Relaxed structures: amorphous SiO2/HfO2 with an oxide layer of 50% Ba and 50% Ti

Each slab has the added oxide between SiO2 below and HfO2 above. Learned potentials melted, quenched and relaxed it. DFT then relaxed only its middle, for up to 12 steps.

A slab (Ba4Hf24O108Si24Ti4), relaxed in r2SCAN:
164
Lattice="10.5 0 0 0 10.5 0 0 0 29" pbc="T T F"
O 4.816 9.271 5.085
O 5.303 1.534 5.211
O 2.946 6.941 5.308
O 7.318 10.379 5.296
O 1.127 8.597 5.399
O 5.71 4.229 5.512
Si 5.718 0.02 5.659
O 1.994 0.681 5.729
O 5.503 6.865 5.793
Si 4.252 7.87 5.801
O 0.053 6.23 5.875
O 7.854 5.862 6.011
Si 1.434 7.113 5.994
O 9.991 10.393 6.002
Si 5.011 2.874 6.093
O 3.381 3.003 6.059
O 0.699 2.908 6.169
Si 1.025 9.971 6.228
Si 8.499 0.38 6.308
O 8.59 2.023 6.286
Si 6.28 5.552 6.3
Si 2.096 2.129 6.485
Si 9.253 5.872 6.843
Si 9.8 2.844 7.016
O 5.594 0.103 7.282
O 3.852 8.416 7.268
O 9.397 4.352 7.382
O 5.571 2.79 7.638
O 1.685 7.072 7.614
O 1.512 9.627 7.758
O 8.112 10.235 7.751
O 6.005 5.307 7.901
O 2.183 1.842 8.089
O 9.069 6.907 8.107
Si 2.499 8.381 8.149
O 10.091 1.973 8.352
Si 6.66 10.375 8.464
Si 5.738 3.947 8.777
O 6.002 8.9 9.031
Si 0.983 1.823 9.222
O 4.425 4.29 9.621
O 3.14 8.691 9.584
Si 9.107 7.125 9.689
O 7.046 3.891 9.754
O 6.652 0.692 9.875
O 9.448 8.703 9.924
Si 4.739 8.522 9.997
O 0.759 0.439 10.074
O 1.326 3.057 10.229
O 7.691 6.542 10.305
O 10.226 6.129 10.357
O 4.693 6.952 10.402
Si 4.419 5.415 10.819
Si 10.468 9.682 10.796
Si 7.281 5.054 10.893
O 4.868 9.629 11.204
Si 5.962 0.379 11.361
O 2.928 5.112 11.366
Si 1.948 3.798 11.57
O 0.972 8.687 11.586
O 5.825 5.115 11.651
O 5.119 1.693 11.754
Si 9.942 5.54 11.848
O 8.536 4.66 11.853
O 9.703 10.213 12.125
O 0.609 4.488 12.301
O 2.649 2.701 12.49
O 6.941 10.417 12.551
O 9.7 6.775 12.85
Ba 2.523 0.065 12.892
Ti 10.128 8.607 13.143
Ti 4.729 2.744 13.277
O 4.233 4.448 13.741
O 6.452 3.044 13.951
Si 7.205 9.866 14.088
O 8.613 9.001 14.157
O 1.007 8.78 14.281
O 4.248 1.489 14.486
O 6.116 8.82 14.626
O 2.886 6.436 14.793
Ba 0.13 3.393 14.907
O 7.34 0.669 15.078
Si 3.68 5.067 15.13
O 1.59 1.373 15.27
Ba 7.593 6.628 15.323
O 0.089 6.329 15.528
Ti 1.463 7.373 15.454
Ti 6.856 2.396 15.564
O 2.614 3.937 15.724
O 4.927 5.314 16.142
Hf 3.15 1.945 16.161
O 8.2 3.501 16.25
O 5.402 2.645 16.648
O 2.298 8.366 16.819
Ba 5.06 9.199 16.944
O 3.034 0.45 17.722
O 7.301 7.859 17.658
O 10.478 2.967 17.897
O 7.019 0.187 17.961
O 10.223 0.21 18.011
O 3.157 2.987 18.017
Hf 4.927 4.316 18.006
O 6.857 5.143 18.044
O 10.224 8.228 18.002
O 10.344 5.442 18.087
O 3.165 5.504 18.116
Hf 8.712 4.173 18.189
Hf 1.387 9.484 18.203
Hf 8.537 9.36 18.41
Hf 1.536 4.197 18.523
O 5.018 7.818 19.187
O 5.234 2.689 19.326
O 8.381 2.62 19.367
Hf 6.811 6.754 19.405
Hf 6.691 1.32 19.549
Hf 3.351 1.511 19.516
Hf 10.289 1.574 19.484
Hf 10.283 6.857 19.545
Hf 3.384 6.807 19.611
O 1.708 7.989 19.555
O 1.575 0.194 19.93
O 1.539 2.717 19.889
O 5.045 5.388 19.945
O 8.591 5.428 19.937
O 8.486 7.967 19.895
O 4.962 0.239 20.009
O 8.582 0.17 20.042
O 1.488 5.481 20.072
O 3.295 1.342 21.645
O 6.791 1.338 21.646
O 10.295 1.337 21.651
O 3.297 6.592 21.653
O 6.792 6.588 21.655
O 10.292 6.588 21.655
O 3.289 4.065 21.847
O 6.791 4.064 21.847
O 10.296 4.061 21.846
O 6.793 9.311 21.845
O 10.292 9.312 21.842
O 3.291 9.316 21.85
Hf 1.542 5.176 22.14
Hf 5.041 5.178 22.14
Hf 8.544 5.178 22.138
Hf 1.541 10.428 22.132
Hf 5.044 10.426 22.133
Hf 8.542 10.427 22.132
Hf 3.292 2.589 23.232
Hf 6.79 2.591 23.23
Hf 10.293 2.591 23.233
Hf 3.292 7.842 23.237
Hf 6.793 7.84 23.237
Hf 10.293 7.844 23.234
O 1.55 1.296 23.605
O 5.044 1.296 23.605
O 8.535 1.299 23.602
O 1.548 6.548 23.609
O 5.043 6.545 23.615
O 8.544 6.548 23.611
O 1.54 3.736 23.665
O 5.038 3.736 23.661
O 8.544 3.738 23.658
O 1.538 8.989 23.659
O 5.044 8.986 23.658
O 8.543 8.989 23.658

A slab (Ba4Hf24O108Si24Ti4), relaxed in r2SCAN:
164
Lattice="10.5 0 0 0 10.5 0 0 0 29" pbc="T T F"
O 3.835 1.949 5.106
O 5.42 7.312 5.105
O 4.566 9.791 5.189
O 7.179 9.641 5.267
O 4.214 4.76 5.353
O 2.009 0.063 5.54
O 2.869 7.014 5.644
O 0.617 8.298 5.597
O 9.753 10.49 5.598
Si 3.579 0.453 5.749
O 0.619 5.64 5.732
Si 5.799 8.831 5.671
Si 4.319 6.324 5.848
O 7.817 1.751 5.956
Si 3.627 3.347 5.952
Si 8.202 0.136 6.078
O 2.006 3.444 6.13
Si 0.658 9.84 6.094
O 9.778 3.491 6.24
Si 1.352 7.005 6.193
Si 0.667 4.243 6.562
Si 8.435 2.931 6.94
O 3.978 0.544 7.327
O 4.425 3.103 7.348
O 5.976 8.555 7.264
O 7.401 4.099 7.463
O 4.625 6.351 7.451
O 0.725 9.852 7.703
O 8.092 10.269 7.673
O 1.272 7.04 7.826
Si 4.677 1.736 8.186
O 0.771 4.534 8.161
O 8.822 2.155 8.307
Si 5.634 7.336 8.277
O 6.238 1.427 8.51
Si 7.788 0.97 8.721
O 6.863 6.361 8.727
Si 7.13 4.754 8.923
O 2.886 8.892 8.921
Si 1 5.927 8.979
Si 1.464 9.671 9.076
O 1.765 0.652 9.628
O 3.987 1.939 9.653
O 5.165 8.036 9.664
O 8.512 4.454 9.762
O 5.982 4.175 9.903
O 2.322 5.746 9.924
O 10.232 6.382 9.851
Si 3.82 8.712 10.215
O 0.661 8.877 10.198
O 7.939 0.645 10.284
Si 3.014 1.054 10.563
Ti 8.941 5.671 10.975
O 3.876 10.171 10.975
Si 3.048 6.07 11.332
O 3.247 7.724 11.387
Si 5.954 4.691 11.499
O 4.496 5.461 11.566
O 7.198 5.828 11.557
Si 8.659 0.416 11.716
Si 0.208 8.96 11.747
O 9.163 9.375 11.701
O 9.996 1.415 11.77
O 2.323 1.74 11.864
O 0.257 7.484 12.326
O 9.971 5.006 12.37
O 1.149 10.058 12.522
Si 0.918 1.207 12.582
O 6.126 3.619 12.638
O 2.095 5.654 12.573
Si 0.575 6.06 12.991
O 7.806 0.595 13.053
O 6.794 8.492 13.743
Ba 4.125 9.014 13.719
O 0.754 1.904 14.007
Ba 8.331 3.081 14
O 0.38 6.221 14.546
O 9.798 9.463 14.569
Ti 8.034 9.682 14.593
O 7.231 5.32 14.858
Ti 6.784 7.037 14.96
O 2.194 8.724 15.198
O 5.011 6.991 15.296
O 1.969 3.955 15.714
Ba 4.906 4.304 15.657
O 7.646 0.449 15.819
Ti 1.041 2.358 15.919
Hf 0.77 9.793 15.937
O 2.356 1.02 16.047
O 7.898 8.064 16.006
Hf 0.568 5.309 16.239
O 9.811 3.756 16.274
O 10.21 1.066 16.359
Ba 3.488 7.801 17.306
O 6.661 3.271 17.526
O 9.892 9.21 17.458
Hf 8.685 0.522 17.615
O 9.614 6.057 17.561
O 1.649 6.114 17.684
O 1.813 9.739 17.828
O 1.318 2.462 17.921
O 7.099 6.07 17.886
Hf 8.448 4.317 17.97
Hf 8.407 7.717 18.04
Hf 2.867 0.993 18.105
O 4.262 5.39 18.072
O 7.36 9.512 18.096
O 8.906 2.376 18.414
O 4.576 0.047 18.455
O 4.012 2.758 18.462
Si 3.646 4.261 19.064
Hf 6.07 2.705 19.36
O 10.06 4.344 19.433
Hf 0.659 6.106 19.41
O 4.867 7.828 19.395
Hf 0.638 9.353 19.435
O 9.877 0.452 19.467
Hf 0.174 2.357 19.526
Hf 5.854 6.117 19.479
O 9.913 7.72 19.521
Hf 5.959 9.534 19.479
O 2.227 4.448 19.822
O 1.956 0.842 19.91
O 6.922 0.926 19.856
O 7.353 4.273 19.852
O 7.314 7.718 19.905
O 1.939 7.775 19.925
O 4.846 4.316 20.164
O 6.116 9.558 21.549
O 0.868 2.554 21.557
O 6.114 2.57 21.556
O 0.872 6.057 21.558
O 6.117 6.06 21.556
O 0.865 9.563 21.552
O 8.648 6.058 21.745
O 3.393 9.563 21.744
O 3.393 2.564 21.755
O 8.642 2.564 21.751
O 3.396 6.061 21.752
O 8.639 9.559 21.755
Hf 2.277 0.812 22.038
Hf 7.53 0.812 22.037
Hf 2.28 4.312 22.043
Hf 7.526 4.312 22.041
Hf 2.28 7.813 22.035
Hf 7.529 7.807 22.037
Hf 4.864 2.564 23.142
Hf 10.114 2.559 23.139
Hf 4.865 6.063 23.141
Hf 10.113 6.058 23.139
Hf 4.863 9.562 23.132
Hf 10.116 9.559 23.137
O 0.907 0.807 23.511
O 6.156 0.814 23.504
O 0.906 4.308 23.513
O 6.157 4.315 23.516
O 0.907 7.814 23.505
O 6.157 7.812 23.508
O 3.716 0.81 23.563
O 8.967 0.813 23.565
O 3.716 4.315 23.573
O 8.966 4.312 23.567
O 3.716 7.816 23.562
O 8.967 7.805 23.565

A slab (Ba4Hf24O108Si24Ti4), relaxed in r2SCAN:
164
Lattice="10.5 0 0 0 10.5 0 0 0 29" pbc="T T F"
O 3.696 0.195 5.259
O 1.957 2.213 5.297
O 0.95 10.071 5.346
O 6.264 9.827 5.459
O 7.103 7.134 5.633
O 8.821 9.131 5.642
Si 2.177 0.62 5.719
O 6.562 4.452 5.727
O 9.173 5.46 5.723
O 1.336 4.87 5.813
O 0.394 7.495 5.974
Si 5.102 0.3 6.115
O 3.919 3.954 6.072
Si 7.304 8.705 6.087
Si 10.387 9.056 6.13
O 5.554 1.892 6.235
Si 2.313 3.588 6.163
Si 7.601 5.665 6.17
Si 0.138 5.901 6.324
Si 5.445 3.518 6.529
O 2.238 0.575 7.328
O 4.855 10.169 7.6
O 2.057 3.175 7.711
O 6.982 8.707 7.701
O 10.259 9.547 7.673
O 7.612 5.646 7.792
O 0.058 5.784 7.938
O 5.776 3.847 8.119
Si 1.889 1.726 8.395
O 4.657 7.613 8.505
Si 5.565 8.991 8.465
O 0.335 1.472 8.791
Si 6.919 4.729 8.923
Si 10.296 10.442 9.001
O 2.21 6.467 9.129
O 8.161 3.719 9.435
Si 0.685 5.976 9.374
O 2.819 1.504 9.666
Si 3.685 6.893 9.67
O 8.853 0.24 9.772
O 5.768 9.584 9.939
O 0.293 4.584 10.104
O 6.824 5.849 10.116
O 10.328 7.071 10.191
O 0.571 9.576 10.178
O 4.255 5.588 10.39
Si 9.397 3.841 10.516
O 3.44 8.031 10.844
Si 10.408 8.383 11.094
Si 3.173 1.927 11.183
O 9.974 2.525 11.2
O 3.708 3.416 11.167
Si 5.59 10.241 11.385
Si 8.604 10.43 11.354
O 8.865 8.804 11.483
O 4.422 0.846 11.578
O 8.626 4.676 11.716
Si 7.15 5.445 11.657
O 7.072 0.261 11.819
Si 4.42 4.753 11.9
O 6.022 4.337 11.971
O 1.961 1.673 12.234
Si 4.07 7.874 12.328
O 0.686 8.06 12.466
O 5.264 9.018 12.454
O 9.585 0.411 12.574
O 4.508 6.391 12.669
Ti 0.034 1.974 12.871
O 7.469 6.393 12.902
O 3.928 4.205 13.437
O 3.041 8.364 13.505
O 9.146 2.922 13.669
Ti 8.678 4.952 13.853
O 10.253 5.496 13.882
Si 1.432 8.213 13.885
Ba 3.343 0.501 14.206
Ba 7.574 8.782 14.317
O 5.316 2.222 14.614
O 1.057 9.609 14.61
Si 4.81 3.76 14.71
O 0.767 2.071 14.779
O 1.313 7.06 14.98
O 5.932 4.845 15.142
O 8.341 6.459 15.386
O 7.843 1.034 15.529
O 5.576 10.12 15.49
Hf 9.419 2.228 15.74
O 8.834 4.197 15.69
O 3.615 3.715 15.862
Ba 3.774 6.544 15.936
Ti 6.097 1.23 16.019
Hf 10.275 6.04 16.014
O 0.934 4.38 16.32
Ti 2.04 2.98 16.406
O 2.401 0.99 16.654
Hf 1.005 9.677 16.665
O 10.036 0.523 16.837
Hf 7.29 5.024 16.76
O 6.559 3.118 17.028
O 10.318 7.977 17.031
O 2.652 8.614 17.131
O 6.091 6.53 17.418
O 5.207 1.171 17.778
O 9.465 2.719 17.783
O 9.227 5.733 17.889
O 2.384 3.033 18.212
O 2.609 6.184 18.289
Hf 3.048 0.94 18.663
O 1.18 10.29 18.719
Hf 9.784 0.813 18.882
Hf 5.973 2.792 18.947
Hf 9.464 7.615 18.897
O 8.863 9.51 18.872
O 7.324 4.522 19.027
Hf 2.585 8.14 19.06
O 4.697 4.463 19.199
Ba 6.26 9.651 19.251
O 3.757 9.759 19.31
Hf 9.433 3.893 19.385
Hf 5.921 6.062 19.351
Hf 2.545 4.657 19.467
O 0.612 4.774 19.635
O 7.765 1.958 19.718
O 4.356 7.294 19.822
O 7.611 7.256 19.785
O 0.723 7.629 19.802
O 4.237 2.048 19.875
O 0.342 2.17 19.868
O 2.447 0.625 21.441
O 5.951 0.626 21.442
O 9.45 0.625 21.442
O 2.454 5.876 21.442
O 5.956 5.876 21.438
O 9.451 5.875 21.44
O 2.455 3.153 21.642
O 5.957 3.154 21.639
O 9.454 3.153 21.64
O 2.454 8.405 21.636
O 5.953 8.403 21.633
O 9.454 8.403 21.636
Hf 0.703 2.041 21.927
Hf 4.207 2.043 21.926
Hf 7.704 2.041 21.928
Hf 0.704 7.292 21.923
Hf 4.203 7.292 21.921
Hf 7.704 7.291 21.921
Hf 2.455 4.627 23.028
Hf 5.957 4.631 23.026
Hf 9.454 4.627 23.028
Hf 2.453 9.879 23.026
Hf 5.952 9.876 23.025
Hf 9.452 9.878 23.026
O 0.701 0.673 23.4
O 4.201 0.674 23.398
O 7.702 0.674 23.402
O 0.705 5.923 23.396
O 4.207 5.924 23.395
O 7.704 5.927 23.399
O 0.703 8.732 23.448
O 4.204 8.732 23.449
O 7.701 8.733 23.445
O 0.704 3.481 23.455
O 4.208 3.483 23.452
O 7.705 3.484 23.452

A slab (Ba4Hf24O108Si24Ti4), relaxed in r2SCAN:
164
Lattice="10.5 0 0 0 10.5 0 0 0 29" pbc="T T F"
O 8.274 3.358 5.026
O 6.327 1.685 5.107
O 5.627 4.313 5.341
O 10.084 5.055 5.435
O 4.597 10.316 5.467
O 1.891 0.118 5.566
Si 6.782 3.162 5.598
O 0.167 2.249 5.74
Si 9.652 3.538 5.882
O 1.067 7.062 5.888
O 9.02 7.674 5.907
O 9.786 10.264 5.867
Si 5.993 0.391 6.035
O 7.184 9.766 5.97
O 3.271 8.268 6.107
O 3.303 5.57 6.183
Si 10.114 6.482 6.245
Si 3.222 9.884 6.188
Si 0.534 0.724 6.27
Si 8.67 9.215 6.398
Si 4.653 4.762 6.607
Si 2.508 6.942 6.599
O 6.888 3.154 7.226
O 4.352 3.371 7.444
O 9.363 3.619 7.465
O 5.704 0.952 7.559
O 5.41 5.811 7.573
O 3.261 10.345 7.74
O 9.987 6.098 7.837
O 0.81 0.624 7.899
Si 5.638 2.513 8.032
O 8.748 9.251 8.019
O 2.224 7.022 8.192
Si 9.175 4.836 8.504
O 6.569 7.898 8.517
Si 2.168 0.381 8.789
O 7.698 5.417 8.768
Si 6.348 6.304 8.773
Si 7.645 8.981 9.207
O 1.701 9.367 9.528
O 6.988 10.437 9.543
O 5.984 2.459 9.599
Si 1.996 7.796 9.61
O 10.178 4.555 9.786
O 2.257 1.449 9.895
O 5.382 5.952 10.113
O 2.53 5.036 10.335
O 0.794 6.957 10.357
Si 6.615 1.213 10.496
O 3.34 7.499 10.528
O 8.265 8.415 10.545
Ba 10.196 0.628 10.6
Si 0.89 5.35 10.574
Si 3.847 5.967 10.755
O 5.332 0.746 11.388
O 7.855 1.618 11.394
O 0.565 4.922 12.129
O 4.123 5.622 12.348
O 0.253 2.196 12.489
Ba 7.01 7.752 12.526
O 3.08 0.406 12.689
Si 4.682 0.545 12.806
O 0.659 9.767 12.93
Si 0.891 3.525 13.01
O 2.522 3.564 13.19
O 9.597 7.2 13.184
O 5.233 9.672 13.478
Si 3.405 4.85 13.597
Si 2.059 10.113 13.635
O 7.98 4.939 13.705
O 5.091 1.758 13.848
Ba 8.52 1.924 13.959
Ti 9.577 5.509 14.027
Ti 9.958 8.775 13.976
O 8.484 9.628 13.968
O 2.74 8.718 14.197
O 0.11 3.977 14.377
O 2.478 5.893 14.418
O 4.62 4.261 14.558
O 1.763 0.583 14.936
Si 4.912 2.733 15.117
Ti 4.594 8.885 15.066
O 5.999 7.87 15.246
Ti 1.991 7.239 15.555
O 0.331 8.309 15.629
O 9.379 6.137 15.753
Ba 6.679 5.509 15.869
O 3.567 2.371 16.025
O 6.276 2.759 16.006
Si 2.794 0.88 16.128
O 4.036 10.36 16.078
O 3.58 7.673 16.294
O 9.619 1.777 16.364
O 1.419 6.484 17.128
Hf 9.967 7.268 17.313
O 2.029 1.14 17.551
Hf 10.312 2.561 17.858
O 8.133 6.345 17.92
Hf 6.681 2.664 18.138
O 8.547 3.647 18.075
O 1.591 3.724 18.085
O 5.006 3.951 18.067
O 5.245 6.605 18.111
O 8.638 8.841 18.06
O 1.755 8.949 18.116
O 5.042 1.44 18.191
O 5.2 9.096 18.206
Hf 3.462 7.902 18.328
Hf 3.373 2.623 18.443
Hf 6.833 7.784 18.62
O 10.322 1.018 19.153
O 7.273 1.066 19.193
O 10.315 6.288 19.173
Hf 1.45 5.135 19.542
O 3.143 6.331 19.548
Hf 1.586 10.326 19.497
Hf 5.104 0.011 19.599
Hf 8.562 5.119 19.566
Hf 5.057 5.261 19.62
Hf 8.768 10.213 19.572
O 3.225 1.133 19.825
O 6.764 3.828 19.947
O 3.36 3.873 20.071
O 10.304 3.908 20.079
O 6.859 6.393 20.073
O 3.448 9.131 20.055
O 6.898 9.184 20.113
O 10.433 9.18 20.148
O 1.609 5.036 21.718
O 5.111 5.04 21.719
O 8.602 5.041 21.72
O 1.609 10.285 21.713
O 5.11 10.289 21.715
O 8.601 10.29 21.715
O 1.612 2.51 21.909
O 5.114 2.512 21.915
O 8.612 2.513 21.912
O 1.611 7.759 21.911
O 5.112 7.762 21.915
O 8.61 7.762 21.913
Hf 3.362 3.626 22.2
Hf 6.862 3.63 22.203
Hf 10.362 3.625 22.201
Hf 3.363 8.874 22.198
Hf 6.861 8.879 22.2
Hf 10.362 8.874 22.197
Hf 1.612 1.038 23.296
Hf 5.113 1.039 23.3
Hf 8.611 1.04 23.299
Hf 1.612 6.289 23.301
Hf 5.113 6.29 23.304
Hf 8.61 6.291 23.304
O 3.361 2.185 23.726
O 6.863 2.187 23.727
O 10.363 2.185 23.725
O 3.362 4.994 23.674
O 6.859 4.997 23.682
O 10.36 4.995 23.672
O 3.361 7.437 23.728
O 6.863 7.438 23.729
O 10.362 7.437 23.726
O 3.361 10.244 23.669
O 6.86 10.246 23.676
O 10.359 10.244 23.666

A slab (Ba4Hf24O108Si24Ti4), relaxed in r2SCAN:
164
Lattice="10.5 0 0 0 10.5 0 0 0 30" pbc="T T F"
O 10.432 10.447 5.349
O 0.204 5.222 5.447
O 2.629 0.649 5.45
O 7.85 9.579 5.473
O 0.784 2.546 5.628
O 2.8 4.302 5.567
O 8.093 5.905 5.638
O 5.471 4.987 5.679
O 6.049 7.687 5.832
O 9.876 7.841 5.801
O 5.212 10.276 5.846
Si 1.084 0.961 5.931
Si 1.238 4.073 6.028
Si 9.383 9.387 6.043
Si 6.55 6.152 6.145
Si 9.622 6.257 6.148
O 4.524 2.376 6.163
Si 6.425 9.243 6.23
Si 4.026 0.804 6.319
Si 4.257 4.004 6.262
O 1.032 0.646 7.519
O 1.184 4.244 7.64
O 9.28 9.691 7.648
O 6.723 6.075 7.74
O 4.113 4.438 7.82
O 9.85 6.064 7.767
O 6.734 9.429 7.833
O 3.598 0.367 7.852
Si 2.177 0.593 8.641
Si 8.024 10.09 8.596
O 7.815 1.216 8.686
Si 0.467 5.274 8.661
O 5.628 2.714 8.966
Si 4.749 4.048 9.252
Si 6.436 6.643 9.301
O 1.66 6.057 9.449
O 2.106 1.919 9.501
O 1.94 9.748 9.49
O 10.168 4.37 9.739
Si 6.615 1.649 9.754
O 5.481 5.402 9.863
O 7.953 6.752 9.872
O 10.339 8.085 9.905
O 5.693 8.001 9.973
O 8.17 9.395 10.03
O 5.851 0.265 10.148
O 3.741 3.62 10.457
Si 8.837 7.973 10.476
Si 0.977 9.069 10.59
Si 2.589 2.551 10.877
Si 1.852 6.356 11.047
Si 5.641 9.352 10.985
O 7.197 2.297 11.121
Si 0.003 4.244 11.31
O 1.856 7.939 11.381
O 0.349 10.187 11.525
O 1.294 3.254 11.569
O 3.173 5.806 11.742
O 4.208 9.607 11.717
O 0.55 5.691 11.803
O 3.151 1.522 11.97
O 9.211 3.718 12.058
O 6.677 4.693 12.103
O 8.834 7.86 12.082
Si 7.623 3.423 12.221
Ti 5.001 5.528 12.349
O 6.654 9.286 12.256
Si 3.542 0.13 12.821
O 5.284 7.049 12.923
Si 7.992 8.845 13.074
O 2.235 9.875 13.395
O 8.807 10.221 13.37
Ti 0.234 10.269 13.447
O 7.498 2.908 13.78
O 4.336 4.778 13.994
Ba 2.815 7.396 14.046
O 4.359 0.601 14.107
Ba 2.274 3.128 14.227
O 0.537 1.194 14.329
O 7.796 8.208 14.544
O 0.306 8.853 14.803
O 9.379 4.38 15.018
O 1.46 5.563 14.986
Ba 6.736 0.676 15.079
Si 7.89 3.845 15.112
O 6.727 4.954 15.345
Ti 4.931 4.906 15.707
Hf 9.278 8.435 15.952
Hf 0.298 4.964 16.313
Ba 2.002 10.327 16.32
O 7.783 2.817 16.355
O 4.158 3.449 16.468
O 4.096 6.358 16.498
O 8.522 10.163 16.511
O 1.315 3.223 16.611
O 9.424 6.584 16.816
O 10.376 9.045 17.773
Hf 2.809 3.283 18.043
O 1.648 5.318 17.982
O 2.364 8.145 18.058
O 7.057 1.181 18.241
O 6.938 4.894 18.22
Ti 3.311 6.588 18.21
O 2.179 1.351 18.302
Hf 8.094 2.997 18.332
O 7.601 8.287 18.309
Hf 8.674 10.242 18.525
O 9.557 4.497 18.619
Hf 8.369 6.37 18.588
O 9.63 1.665 18.719
O 3.779 4.866 18.984
O 4.895 6.941 19.157
O 4.941 10.034 19.275
O 4.541 2.698 19.375
Hf 0.886 8.449 19.512
O 10.008 6.84 19.69
Hf 6.029 8.458 19.662
Hf 0.853 1.191 19.755
Hf 5.794 1.262 19.808
Hf 5.632 4.678 19.766
Hf 0.676 5.128 19.759
O 10.065 10.021 20.014
O 7.014 3.081 20.051
O 1.615 3.208 20.058
O 2.015 6.654 20.165
O 2.004 10.039 20.293
O 7.358 10.144 20.256
O 7.306 6.549 20.352
O 5.925 8.422 21.695
O 0.745 4.91 21.829
O 5.872 5.016 21.801
O 0.772 1.375 21.889
O 0.747 8.258 21.912
O 6.063 1.377 22.01
O 3.328 4.88 22.012
O 3.251 8.342 21.953
O 3.268 1.224 22.098
Hf 2.428 3.088 22.24
Hf 7.255 10.037 22.246
O 8.523 4.581 22.302
Hf 2.221 6.543 22.258
Hf 2.139 10.039 22.322
Hf 7.464 6.407 22.429
O 8.499 8.433 22.473
O 8.574 0.949 22.898
Hf 7.375 2.886 23.388
Hf 4.738 8.315 23.367
Hf 10.102 4.767 23.486
Hf 4.857 5.016 23.521
Hf 10.16 8.108 23.524
Hf 4.79 1.129 23.62
Hf 10.335 1.429 23.619
O 4.014 3.093 23.69
O 1.099 3.092 23.765
O 0.908 6.519 23.828
O 6.087 6.845 23.803
O 6.033 9.852 23.816
O 8.968 6.459 23.947
O 3.595 6.633 23.856
O 3.483 9.976 23.929
O 0.506 10.004 23.972
O 9.185 3.039 24.328
O 6.546 4.372 24.307
O 6.316 1.819 24.627

A slab (Ba4Hf24O108Si24Ti4), relaxed in r2SCAN:
164
Lattice="10.5 0 0 0 10.5 0 0 0 29" pbc="T T F"
O 8.019 7.15 5.05
O 6.321 9.27 5.155
O 5.318 6.712 5.301
O 4.869 4.063 5.442
O 8.17 0.663 5.505
Si 6.573 7.713 5.628
O 5.598 1.404 5.677
O 0.346 6.641 5.697
Si 6.651 0.181 5.942
O 3.066 2.214 5.855
O 2.818 5.676 5.948
Si 4.449 5.534 6.042
O 0.367 1.914 6.093
Si 9.285 6.987 6.088
Si 4.62 2.615 6.175
O 8.524 3.012 6.274
Si 9.27 1.555 6.37
O 1.88 10.378 6.42
Si 1.857 1.486 6.652
Si 1.638 6.504 6.699
O 9.398 8.479 6.74
O 8.886 5.684 6.971
O 2.342 7.92 7.019
O 6.735 7.722 7.247
Si 8.494 4.187 7.387
O 6.513 10.289 7.54
O 4.791 5.529 7.637
O 9.37 0.597 7.693
Si 1.972 9.331 7.653
O 4.869 2.918 7.776
Si 9.541 9.507 7.996
O 7.057 4.287 8.087
O 2.27 1.735 8.24
O 1.124 5.967 8.165
O 9.59 3.572 8.415
Si 5.484 4.293 8.432
Si 6.81 8.898 8.357
O 0.569 9.319 8.49
O 3.149 9.835 8.645
O 8.342 9.04 9.002
Si 3.057 0.827 9.339
O 5.777 8.876 9.611
O 4.634 0.883 9.728
Si 1.489 5.853 9.763
Si 9.324 3.339 10.048
O 5.406 4.451 10.002
O 1.336 4.338 10.243
O 2.978 6.365 10.287
O 7.995 2.485 10.537
O 3.321 3.001 10.457
O 0.335 6.735 10.5
Si 5.348 10.172 10.52
O 2.09 0.978 10.636
O 0.025 2.391 10.594
O 8.98 4.828 10.6
Si 1.637 2.819 10.886
O 6.744 0.307 11.018
Si 4.61 3.644 11.142
Si 9.658 6.042 11.437
Si 7.047 1.8 11.66
Si 3.543 6.258 11.829
O 4.334 9.842 11.798
O 5.644 2.626 11.875
Ba 9.391 9.719 11.892
O 8.731 7.195 12.002
O 4.181 4.789 12.22
O 4.665 7.345 12.242
O 1.832 2.676 12.505
O 10.426 5.212 12.636
Ti 2.444 0.894 12.702
O 2.285 6.435 12.792
Si 4.712 8.771 13.049
O 7.673 1.388 13.08
O 1.082 10.369 13.078
O 6.21 9.182 13.507
Si 1.029 5.851 13.603
O 3.475 1.175 14.077
O 3.769 8.802 14.338
O 0.372 7.082 14.425
Ba 8.01 7.013 14.564
Hf 7.048 0.126 14.671
O 8.686 9.69 14.663
O 1.52 4.925 14.859
Ba 3.847 3.38 15.083
O 8.224 4.529 15.061
Ba 0.763 9.634 15.474
O 6.611 1.979 15.599
Ti 8.148 3.013 15.831
O 9.646 1.961 16.139
O 5.762 7.207 16.11
Ti 0.971 6.266 16.153
Hf 4.375 8.853 16.32
O 2.467 7.246 16.398
O 5.873 10.165 16.385
O 9.98 7.254 16.728
O 3.086 10.237 16.967
O 4.359 2.226 17.717
O 7.731 2.954 17.666
O 8.177 0.407 17.814
O 1.137 5.327 17.779
O 0.576 0.188 17.855
Hf 6.276 1.424 17.887
O 1.077 2.593 17.854
O 4.372 5.187 17.874
O 7.824 5.524 17.939
Ti 9.784 1.611 17.959
Hf 6.003 6.592 17.962
Hf 2.58 1.266 18.225
O 4.425 7.913 18.263
Hf 2.831 6.689 18.39
Hf 9.256 6.902 18.52
O 7.423 7.989 18.487
O 1.382 7.867 18.881
O 9.625 2.997 19.329
Hf 0.97 4.003 19.398
Hf 7.832 4.112 19.428
Hf 7.917 9.718 19.446
O 6.165 2.887 19.517
Hf 4.438 3.92 19.49
O 6.21 0.263 19.593
Hf 0.731 9.565 19.555
O 2.701 2.909 19.68
O 9.527 8.4 19.749
O 2.417 0.212 19.878
O 9.597 0.399 19.942
O 2.633 5.435 19.947
O 6.076 5.462 19.889
O 9.647 5.458 19.886
O 0.848 4.317 21.578
O 4.343 4.318 21.581
O 7.852 4.321 21.581
O 0.843 9.568 21.573
O 4.353 9.569 21.574
O 7.847 9.57 21.574
O 0.852 1.596 21.762
O 4.346 1.597 21.767
O 7.849 1.596 21.767
O 0.849 6.842 21.771
O 4.348 6.844 21.769
O 7.846 6.845 21.769
Hf 2.598 0.479 22.052
Hf 6.097 0.479 22.055
Hf 9.599 0.477 22.054
Hf 2.598 5.725 22.064
Hf 6.097 5.729 22.061
Hf 9.597 5.726 22.064
Hf 0.85 3.061 23.16
Hf 4.347 3.061 23.162
Hf 7.851 3.062 23.16
Hf 0.848 8.312 23.158
Hf 4.349 8.313 23.158
Hf 7.848 8.316 23.159
O 2.593 4.352 23.537
O 6.098 4.355 23.532
O 9.602 4.354 23.538
O 2.595 9.602 23.52
O 6.1 9.608 23.53
O 9.597 9.606 23.529
O 2.597 1.909 23.587
O 6.097 1.915 23.583
O 9.601 1.912 23.58
O 2.6 7.162 23.59
O 6.096 7.165 23.587
O 9.596 7.164 23.586
